Relaxed structures from a DFT study of AsH3 adsorbed on a free sheet of graphene

They can include metastable forms and reference structures, such as a clean host or a free molecule. Learned potentials proposed many of the starting structures, and made any amorphous part.

A slab (AsC50H3), relaxed in r2SCAN+rVV10 with the first atom held:
54
Lattice="12.2736 0 0 -6.1368 10.6293 0 0 0 17" pbc="T T F"
C 0 0 5.001
C 2.455 0 5.024
C 4.909 0 5.038
C 7.364 0 5.033
C 9.819 0 5.013
C 0 1.417 4.998
C 2.455 1.417 5.024
C 4.909 1.417 5.038
C 7.364 1.417 5.032
C 9.819 1.417 5.005
C -1.228 2.126 4.998
C 1.227 2.126 5.013
C 3.682 2.126 5.035
C 6.137 2.126 5.038
C 8.591 2.126 5.021
C -1.227 3.543 5.011
C 1.227 3.543 5.023
C 3.682 3.543 5.037
C 6.137 3.543 5.04
C 8.592 3.543 5.028
C -2.455 4.252 5.024
C 0 4.252 5.022
C 2.454 4.251 5.035
C 4.909 4.252 5.041
C 7.364 4.252 5.037
C -2.455 5.669 5.034
C 0 5.669 5.034
C 2.455 5.669 5.038
C 4.909 5.669 5.04
C 7.364 5.669 5.038
C -3.682 6.377 5.037
C -1.227 6.377 5.036
C 1.227 6.377 5.038
C 3.682 6.377 5.039
C 6.137 6.377 5.037
C -3.682 7.795 5.035
C -1.227 7.795 5.04
C 1.227 7.795 5.039
C 3.682 7.795 5.033
C 6.137 7.795 5.029
C -4.91 8.503 5.027
C -2.455 8.503 5.037
C 0 8.503 5.04
C 2.455 8.503 5.034
C 4.909 8.503 5.025
C -4.909 9.921 5.016
C -2.455 9.921 5.034
C 0 9.92 5.039
C 2.455 9.921 5.028
C 4.909 9.921 5.011
H 10.897 0.788 7.983
H 9.878 2.709 7.98
As -1.037 2.2 8.423
H 10.728 1.932 9.828

A slab (AsC50H3), relaxed in r2SCAN+rVV10 with the first atom held:
54
Lattice="12.2736 0 0 -6.1368 10.6293 0 0 0 17" pbc="T T F"
C 0 0 5.001
C 2.455 0 5.005
C 4.909 0 5.019
C 7.364 0 5.023
C 9.819 0 5.016
C 0 1.417 5.011
C 2.455 1.417 5.013
C 4.909 1.417 5.021
C 7.364 1.417 5.024
C 9.819 1.417 5.019
C -1.228 2.126 5.018
C 1.227 2.126 5.015
C 3.682 2.126 5.02
C 6.136 2.126 5.024
C 8.591 2.126 5.023
C -1.227 3.543 5.021
C 1.227 3.543 5.021
C 3.682 3.543 5.022
C 6.137 3.543 5.022
C 8.591 3.543 5.022
C -2.455 4.252 5.021
C 0 4.252 5.022
C 2.454 4.252 5.022
C 4.909 4.252 5.021
C 7.364 4.252 5.02
C -2.455 5.669 5.017
C 0 5.669 5.022
C 2.455 5.669 5.022
C 4.909 5.669 5.016
C 7.364 5.669 5.011
C -3.682 6.378 5.008
C -1.228 6.378 5.019
C 1.227 6.378 5.023
C 3.682 6.378 5.018
C 6.136 6.378 5.006
C -3.682 7.795 4.997
C -1.228 7.795 5.017
C 1.227 7.795 5.022
C 3.682 7.795 5.014
C 6.137 7.795 4.995
C -4.91 8.503 4.989
C -2.455 8.504 5.007
C 0 8.503 5.021
C 2.454 8.503 5.02
C 4.909 8.503 5.004
C -4.909 9.921 4.994
C -2.455 9.921 5.01
C 0 9.921 5.021
C 2.455 9.921 5.02
C 4.909 9.921 5.006
H 7.271 7.184 7.965
H 6.155 9.052 7.967
As -4.738 8.608 8.417
H 7.031 8.305 9.816

A slab (AsC50H3), relaxed in r2SCAN+rVV10 with the first atom held:
54
Lattice="12.2736 0 0 -6.1368 10.6293 0 0 0 17" pbc="T T F"
C 0 0 5.001
C 2.455 0 5
C 4.909 0 5.005
C 7.364 0 5.007
C 9.819 0 5.005
C 0 1.417 5.004
C 2.455 1.417 5.004
C 4.909 1.417 5.006
C 7.364 1.417 5.005
C 9.819 1.417 5.004
C -1.227 2.126 5.003
C 1.227 2.126 5.005
C 3.682 2.126 5.006
C 6.137 2.126 5.005
C 8.591 2.126 5.003
C -1.227 3.543 5
C 1.227 3.543 5.005
C 3.682 3.543 5.006
C 6.137 3.543 5
C 8.592 3.543 4.995
C -2.455 4.252 4.992
C 0 4.252 5.002
C 2.455 4.252 5.006
C 4.909 4.252 5.002
C 7.364 4.252 4.992
C -2.454 5.669 4.983
C 0 5.669 5.001
C 2.455 5.669 5.006
C 4.909 5.669 5
C 7.364 5.669 4.982
C -3.682 6.378 4.976
C -1.227 6.378 4.992
C 1.227 6.378 5.005
C 3.682 6.378 5.004
C 6.137 6.377 4.991
C -3.682 7.795 4.982
C -1.227 7.795 4.995
C 1.227 7.795 5.006
C 3.682 7.795 5.005
C 6.137 7.795 4.994
C -4.909 8.503 4.99
C -2.455 8.503 4.991
C 0 8.503 5.003
C 2.455 8.503 5.007
C 4.909 8.503 5.001
C -4.909 9.921 4.997
C -2.455 9.921 4.999
C 0 9.921 5.005
C 2.455 9.921 5.007
C 4.909 9.921 5.003
H 8.472 5.056 7.948
H 7.372 6.932 7.944
As -3.528 6.477 8.404
H 8.228 6.177 9.799
